Relaxed structures: Mg3VRh4

In Mg3VRh4, one Rh atom in 16 (next to 7 Mg, 6 Rh and 1 V) was replaced by Fe, Cu or Au. All runs used one cell of 32 atoms, in which the atoms and the lattice relaxed.

Mg3VRh4 (R-3m), relaxed in r2SCAN+rVV10:
{"group": "R-3m", "cell": {"a": 4.323, "c": 21.003}, "sites": [["Mg", "3a", 0, 0, 0], ["Mg", "6c", 0, 0, 0.2526], ["Rh", "6c", 0, 0, 0.1291], ["Rh", "6c", 0, 0, 0.3807], ["V", "3b", 0, 0, 0.5]]}

Mg3VRh4 (R-3m), relaxed in HSE06:
{"group": "R-3m", "cell": {"a": 4.32, "c": 21.018}, "sites": [["Mg", "3a", 0, 0, 0], ["Mg", "6c", 0, 0, 0.2526], ["Rh", "6c", 0, 0, 0.1295], ["Rh", "6c", 0, 0, 0.3811], ["V", "3b", 0, 0, 0.5]]}

Mg3VRh4 (R-3m), relaxed in HSEsol:
{"group": "R-3m", "cell": {"a": 4.287, "c": 20.847}, "sites": [["Mg", "3a", 0, 0, 0], ["Mg", "6c", 0, 0, 0.2527], ["Rh", "6c", 0, 0, 0.1295], ["Rh", "6c", 0, 0, 0.381], ["V", "3b", 0, 0, 0.5]]}

Fe substituting for Rh (next to 7 Mg, 6 Rh and 1 V) in Mg3VRh4 (R-3m), 1 in 16, relaxed in r2SCAN:
{"group": "R3m", "cell": {"a": 8.683, "c": 20.96}, "sites": [["Fe", "3a", 0, 0, 0.1075], ["Mg", "3a", 0, 0, 0.2451], ["Mg", "3a", 0, 0, 0.5002], ["Mg", "3a", 0, 0, 0.7537], ["Mg", "9b", 0.1674, 0.3347, 0.8333], ["Mg", "9b", 0.1681, 0.3363, 0.5815], ["Mg", "9b", 0.1683, 0.3367, 0.0858], ["Rh", "3a", 0, 0, 0.3707], ["Rh", "3a", 0, 0, 0.6297], ["Rh", "3a", 0, 0, 0.8804], ["Rh", "9b", 0.0004, 0.5002, 0.1196], ["Rh", "9b", 0.0004, 0.5002, 0.372], ["Rh", "9b", 0.1676, 0.3353, 0.2137], ["Rh", "9b", 0.168, 0.336, 0.9624], ["V", "3a", 0, 0, 0.0092], ["V", "9b", 0.0005, 0.5002, 0.9996]]}

Fe substituting for Rh (next to 7 Mg, 6 Rh and 1 V) in Mg3VRh4 (R-3m), 1 in 16, relaxed in PBEsol:
{"group": "R3m", "cell": {"a": 8.654, "c": 20.895}, "sites": [["Fe", "3a", 0, 0, 0.1067], ["Mg", "3a", 0, 0, 0.2449], ["Mg", "3a", 0, 0, 0.5001], ["Mg", "3a", 0, 0, 0.7537], ["Mg", "9b", 0.1675, 0.335, 0.8333], ["Mg", "9b", 0.1682, 0.3364, 0.0859], ["Mg", "9b", 0.1682, 0.3364, 0.5816], ["Rh", "3a", 0, 0, 0.3705], ["Rh", "3a", 0, 0, 0.6295], ["Rh", "3a", 0, 0, 0.8807], ["Rh", "9b", 0.0003, 0.5002, 0.1194], ["Rh", "9b", 0.0009, 0.5004, 0.372], ["Rh", "9b", 0.1679, 0.3357, 0.2142], ["Rh", "9b", 0.168, 0.3361, 0.9624], ["V", "3a", 0, 0, 0.0087], ["V", "9b", 0.0003, 0.5002, 0.9997]]}

Fe substituting for Rh (next to 7 Mg, 6 Rh and 1 V) in Mg3VRh4 (R-3m), 1 in 16, relaxed in r2SCAN+rVV10:
{"group": "R3m", "cell": {"a": 8.654, "c": 20.895}, "sites": [["Fe", "3a", 0, 0, 0.1083], ["Mg", "3a", 0, 0, 0.245], ["Mg", "3a", 0, 0, 0.5002], ["Mg", "3a", 0, 0, 0.7537], ["Mg", "9b", 0.1674, 0.3349, 0.8333], ["Mg", "9b", 0.1681, 0.3361, 0.5815], ["Mg", "9b", 0.1681, 0.3363, 0.0858], ["Rh", "3a", 0, 0, 0.3707], ["Rh", "3a", 0, 0, 0.6296], ["Rh", "3a", 0, 0, 0.8804], ["Rh", "9b", 0.0004, 0.5002, 0.1197], ["Rh", "9b", 0.0004, 0.5002, 0.372], ["Rh", "9b", 0.1676, 0.3352, 0.2135], ["Rh", "9b", 0.1679, 0.3358, 0.9623], ["V", "3a", 0, 0, 0.0089], ["V", "9b", 0.0004, 0.5002, 0.9996]]}

Fe substituting for Rh (next to 7 Mg, 6 Rh and 1 V) in Mg3VRh4 (R-3m), 1 in 16, relaxed in HSE06:
{"group": "R3m", "cell": {"a": 8.648, "c": 20.917}, "sites": [["Fe", "3a", 0, 0, 0.1084], ["Mg", "3a", 0, 0, 0.2453], ["Mg", "3a", 0, 0, 0.5005], ["Mg", "3a", 0, 0, 0.7537], ["Mg", "9b", 0.1674, 0.3347, 0.8333], ["Mg", "9b", 0.168, 0.3361, 0.0859], ["Mg", "9b", 0.168, 0.3361, 0.5813], ["Rh", "3a", 0, 0, 0.3708], ["Rh", "3a", 0, 0, 0.6305], ["Rh", "3a", 0, 0, 0.8803], ["Rh", "9b", 0.0005, 0.5003, 0.1191], ["Rh", "9b", 0.1669, 0.3338, 0.7048], ["Rh", "9b", 0.1675, 0.335, 0.2137], ["Rh", "9b", 0.1681, 0.3361, 0.9628], ["V", "3a", 0, 0, 0.0098], ["V", "9b", 0.0012, 0.5006, 0.9993]]}

Fe substituting for Rh (next to 7 Mg, 6 Rh and 1 V) in Mg3VRh4 (R-3m), 1 in 16, relaxed in HSEsol:
{"group": "R3m", "cell": {"a": 8.582, "c": 20.743}, "sites": [["Fe", "3a", 0, 0, 0.1075], ["Mg", "3a", 0, 0, 0.245], ["Mg", "3a", 0, 0, 0.5005], ["Mg", "3a", 0, 0, 0.7538], ["Mg", "9b", 0.1675, 0.335, 0.8333], ["Mg", "9b", 0.168, 0.3361, 0.086], ["Mg", "9b", 0.1682, 0.3364, 0.5813], ["Rh", "3a", 0, 0, 0.3708], ["Rh", "3a", 0, 0, 0.6303], ["Rh", "3a", 0, 0, 0.8803], ["Rh", "9b", 0.0004, 0.5002, 0.3716], ["Rh", "9b", 0.0005, 0.5003, 0.1192], ["Rh", "9b", 0.1677, 0.3353, 0.2138], ["Rh", "9b", 0.1681, 0.3362, 0.9627], ["V", "3a", 0, 0, 0.0102], ["V", "9b", 0.0012, 0.5006, 0.9994]]}

Cu substituting for Rh (next to 7 Mg, 6 Rh and 1 V) in Mg3VRh4 (R-3m), 1 in 16, relaxed in r2SCAN:
{"group": "R3m", "cell": {"a": 8.666, "c": 21.111}, "sites": [["Cu", "3a", 0, 0, 0.1202], ["Mg", "3a", 0, 0, 0.2478], ["Mg", "3a", 0, 0, 0.4997], ["Mg", "3a", 0, 0, 0.752], ["Mg", "9b", 0.0004, 0.5002, 0.7524], ["Mg", "9b", 0.0011, 0.5005, 0.2475], ["Mg", "9b", 0.0023, 0.5012, 0.5003], ["Rh", "3a", 0, 0, 0.3707], ["Rh", "3a", 0, 0, 0.6296], ["Rh", "3a", 0, 0, 0.8811], ["Rh", "9b", 0.0001, 0.5, 0.1194], ["Rh", "9b", 0.0007, 0.5004, 0.8806], ["Rh", "9b", 0.1672, 0.3344, 0.9624], ["Rh", "9b", 0.1689, 0.3378, 0.7044], ["V", "3a", 0, 0, 0.9963], ["V", "9b", 0.0014, 0.5007, 0.0006]]}

Cu substituting for Rh (next to 7 Mg, 6 Rh and 1 V) in Mg3VRh4 (R-3m), 1 in 16, relaxed in PBEsol:
{"group": "R3m", "cell": {"a": 8.637, "c": 21.039}, "sites": [["Cu", "3a", 0, 0, 0.1199], ["Mg", "3a", 0, 0, 0.2477], ["Mg", "3a", 0, 0, 0.4997], ["Mg", "3a", 0, 0, 0.752], ["Mg", "9b", 0.0008, 0.5004, 0.7525], ["Mg", "9b", 0.001, 0.5005, 0.2475], ["Mg", "9b", 0.0018, 0.5009, 0.5002], ["Rh", "3a", 0, 0, 0.3708], ["Rh", "3a", 0, 0, 0.6296], ["Rh", "3a", 0, 0, 0.8812], ["Rh", "9b", 0.0001, 0.5, 0.1191], ["Rh", "9b", 0.0004, 0.5002, 0.881], ["Rh", "9b", 0.1672, 0.3344, 0.9624], ["Rh", "9b", 0.1687, 0.3375, 0.7043], ["V", "3a", 0, 0, 0.9961], ["V", "9b", 0.0013, 0.5007, 0.0006]]}

Cu substituting for Rh (next to 7 Mg, 6 Rh and 1 V) in Mg3VRh4 (R-3m), 1 in 16, relaxed in r2SCAN+rVV10:
{"group": "R3m", "cell": {"a": 8.638, "c": 21.045}, "sites": [["Cu", "3a", 0, 0, 0.1203], ["Mg", "3a", 0, 0, 0.2477], ["Mg", "3a", 0, 0, 0.4997], ["Mg", "3a", 0, 0, 0.7521], ["Mg", "9b", 0.0005, 0.5003, 0.7524], ["Mg", "9b", 0.001, 0.5005, 0.2475], ["Mg", "9b", 0.0021, 0.5011, 0.5002], ["Rh", "3a", 0, 0, 0.3708], ["Rh", "3a", 0, 0, 0.6295], ["Rh", "3a", 0, 0, 0.8809], ["Rh", "9b", 0.0001, 0.5, 0.1195], ["Rh", "9b", 0.0007, 0.5003, 0.8805], ["Rh", "9b", 0.1672, 0.3343, 0.9623], ["Rh", "9b", 0.1688, 0.3376, 0.7045], ["V", "3a", 0, 0, 0.9964], ["V", "9b", 0.0013, 0.5007, 0.0006]]}

Cu substituting for Rh (next to 7 Mg, 6 Rh and 1 V) in Mg3VRh4 (R-3m), 1 in 16, relaxed in HSE06:
{"group": "R3m", "cell": {"a": 8.639, "c": 21.07}, "sites": [["Cu", "3a", 0, 0, 0.1205], ["Mg", "3a", 0, 0, 0.2482], ["Mg", "3a", 0, 0, 0.4996], ["Mg", "3a", 0, 0, 0.752], ["Mg", "9b", 0.0011, 0.5006, 0.2474], ["Mg", "9b", 0.0039, 0.502, 0.5004], ["Mg", "9b", 0.1669, 0.3339, 0.0856], ["Rh", "3a", 0, 0, 0.3703], ["Rh", "3a", 0, 0, 0.6298], ["Rh", "3a", 0, 0, 0.8814], ["Rh", "9b", 0.0001, 0.5001, 0.1193], ["Rh", "9b", 0.0009, 0.5005, 0.8809], ["Rh", "9b", 0.1672, 0.3343, 0.9627], ["Rh", "9b", 0.1688, 0.3377, 0.7039], ["V", "3a", 0, 0, 0.9961], ["V", "9b", 0.0015, 0.5007, 0.0006]]}

Cu substituting for Rh (next to 7 Mg, 6 Rh and 1 V) in Mg3VRh4 (R-3m), 1 in 16, relaxed in HSEsol:
{"group": "R3m", "cell": {"a": 8.571, "c": 20.896}, "sites": [["Cu", "3a", 0, 0, 0.1203], ["Mg", "3a", 0, 0, 0.248], ["Mg", "3a", 0, 0, 0.4996], ["Mg", "3a", 0, 0, 0.7521], ["Mg", "9b", 0.001, 0.5005, 0.2474], ["Mg", "9b", 0.0034, 0.5017, 0.5003], ["Mg", "9b", 0.1667, 0.3335, 0.0857], ["Rh", "3a", 0, 0, 0.3704], ["Rh", "3a", 0, 0, 0.6297], ["Rh", "3a", 0, 0, 0.8813], ["Rh", "9b", 0.0001, 0.5001, 0.1193], ["Rh", "9b", 0.0008, 0.5004, 0.8809], ["Rh", "9b", 0.1671, 0.3343, 0.9626], ["Rh", "9b", 0.1687, 0.3375, 0.7039], ["V", "3a", 0, 0, 0.9961], ["V", "9b", 0.0015, 0.5007, 0.0006]]}

Au substituting for Rh (next to 7 Mg, 6 Rh and 1 V) in Mg3VRh4 (R-3m), 1 in 16, relaxed in r2SCAN:
{"group": "R3m", "cell": {"a": 8.686, "c": 21.195}, "sites": [["Au", "3a", 0, 0, 0.1228], ["Mg", "3a", 0, 0, 0.2501], ["Mg", "3a", 0, 0, 0.5], ["Mg", "3a", 0, 0, 0.7516], ["Mg", "9b", 0.002, 0.501, 0.2474], ["Mg", "9b", 0.0059, 0.503, 0.5007], ["Mg", "9b", 0.1688, 0.3376, 0.0852], ["Rh", "3a", 0, 0, 0.3708], ["Rh", "3a", 0, 0, 0.6291], ["Rh", "3a", 0, 0, 0.8806], ["Rh", "9b", 0.0005, 0.5002, 0.6291], ["Rh", "9b", 0.0011, 0.5005, 0.881], ["Rh", "9b", 0.167, 0.3339, 0.4526], ["Rh", "9b", 0.1674, 0.3349, 0.7039], ["V", "3a", 0, 0, 0.9939], ["V", "9b", 0, 0.5, 0.0005]]}

Au substituting for Rh (next to 7 Mg, 6 Rh and 1 V) in Mg3VRh4 (R-3m), 1 in 16, relaxed in PBEsol:
{"group": "R3m", "cell": {"a": 8.658, "c": 21.118}, "sites": [["Au", "3a", 0, 0, 0.1225], ["Mg", "3a", 0, 0, 0.2501], ["Mg", "3a", 0, 0, 0.5], ["Mg", "3a", 0, 0, 0.7516], ["Mg", "9b", 0.0019, 0.501, 0.2474], ["Mg", "9b", 0.0057, 0.5028, 0.5007], ["Mg", "9b", 0.1687, 0.3373, 0.0852], ["Rh", "3a", 0, 0, 0.3709], ["Rh", "3a", 0, 0, 0.6291], ["Rh", "3a", 0, 0, 0.8808], ["Rh", "9b", 0.0004, 0.5002, 0.6291], ["Rh", "9b", 0.0011, 0.5006, 0.8813], ["Rh", "9b", 0.167, 0.334, 0.4523], ["Rh", "9b", 0.1675, 0.335, 0.704], ["V", "3a", 0, 0, 0.9936], ["V", "9b", 0.1667, 0.3334, 0.3338]]}

Au substituting for Rh (next to 7 Mg, 6 Rh and 1 V) in Mg3VRh4 (R-3m), 1 in 16, relaxed in r2SCAN+rVV10:
{"group": "R3m", "cell": {"a": 8.658, "c": 21.128}, "sites": [["Au", "3a", 0, 0, 0.1228], ["Mg", "3a", 0, 0, 0.2501], ["Mg", "3a", 0, 0, 0.5], ["Mg", "3a", 0, 0, 0.7516], ["Mg", "9b", 0.0019, 0.501, 0.2474], ["Mg", "9b", 0.0058, 0.5029, 0.5007], ["Mg", "9b", 0.1688, 0.3375, 0.0852], ["Rh", "3a", 0, 0, 0.3709], ["Rh", "3a", 0, 0, 0.6291], ["Rh", "3a", 0, 0, 0.8805], ["Rh", "9b", 0.0004, 0.5002, 0.629], ["Rh", "9b", 0.0011, 0.5005, 0.8808], ["Rh", "9b", 0.167, 0.3339, 0.4527], ["Rh", "9b", 0.1675, 0.335, 0.704], ["V", "3a", 0, 0, 0.994], ["V", "9b", 0, 0.5, 0.0005]]}

Au substituting for Rh (next to 7 Mg, 6 Rh and 1 V) in Mg3VRh4 (R-3m), 1 in 16, relaxed in HSE06:
{"group": "R3m", "cell": {"a": 8.658, "c": 21.138}, "sites": [["Au", "3a", 0, 0, 0.1226], ["Mg", "3a", 0, 0, 0.2503], ["Mg", "3a", 0, 0, 0.4999], ["Mg", "3a", 0, 0, 0.7516], ["Mg", "9b", 0.0021, 0.501, 0.2474], ["Mg", "9b", 0.0069, 0.5035, 0.5008], ["Mg", "9b", 0.1692, 0.3384, 0.0851], ["Rh", "3a", 0, 0, 0.3704], ["Rh", "3a", 0, 0, 0.6293], ["Rh", "3a", 0, 0, 0.8809], ["Rh", "9b", 0.0006, 0.5003, 0.6294], ["Rh", "9b", 0.0014, 0.5007, 0.8811], ["Rh", "9b", 0.167, 0.3339, 0.4525], ["Rh", "9b", 0.1675, 0.335, 0.7036], ["V", "3a", 0, 0, 0.9939], ["V", "9b", 0.0001, 0.5, 0.0005]]}

Au substituting for Rh (next to 7 Mg, 6 Rh and 1 V) in Mg3VRh4 (R-3m), 1 in 16, relaxed in HSEsol:
{"group": "R3m", "cell": {"a": 8.59, "c": 20.964}, "sites": [["Au", "3a", 0, 0, 0.1225], ["Mg", "3a", 0, 0, 0.2502], ["Mg", "3a", 0, 0, 0.4999], ["Mg", "3a", 0, 0, 0.7517], ["Mg", "9b", 0.0021, 0.501, 0.2473], ["Mg", "9b", 0.0067, 0.5033, 0.5007], ["Mg", "9b", 0.1692, 0.3383, 0.0852], ["Rh", "3a", 0, 0, 0.3705], ["Rh", "3a", 0, 0, 0.6293], ["Rh", "3a", 0, 0, 0.8808], ["Rh", "9b", 0.0006, 0.5003, 0.6293], ["Rh", "9b", 0.0015, 0.5007, 0.8811], ["Rh", "9b", 0.167, 0.334, 0.4525], ["Rh", "9b", 0.1675, 0.335, 0.7037], ["V", "3a", 0, 0, 0.9939], ["V", "9b", 0, 0.5, 0.0005]]}
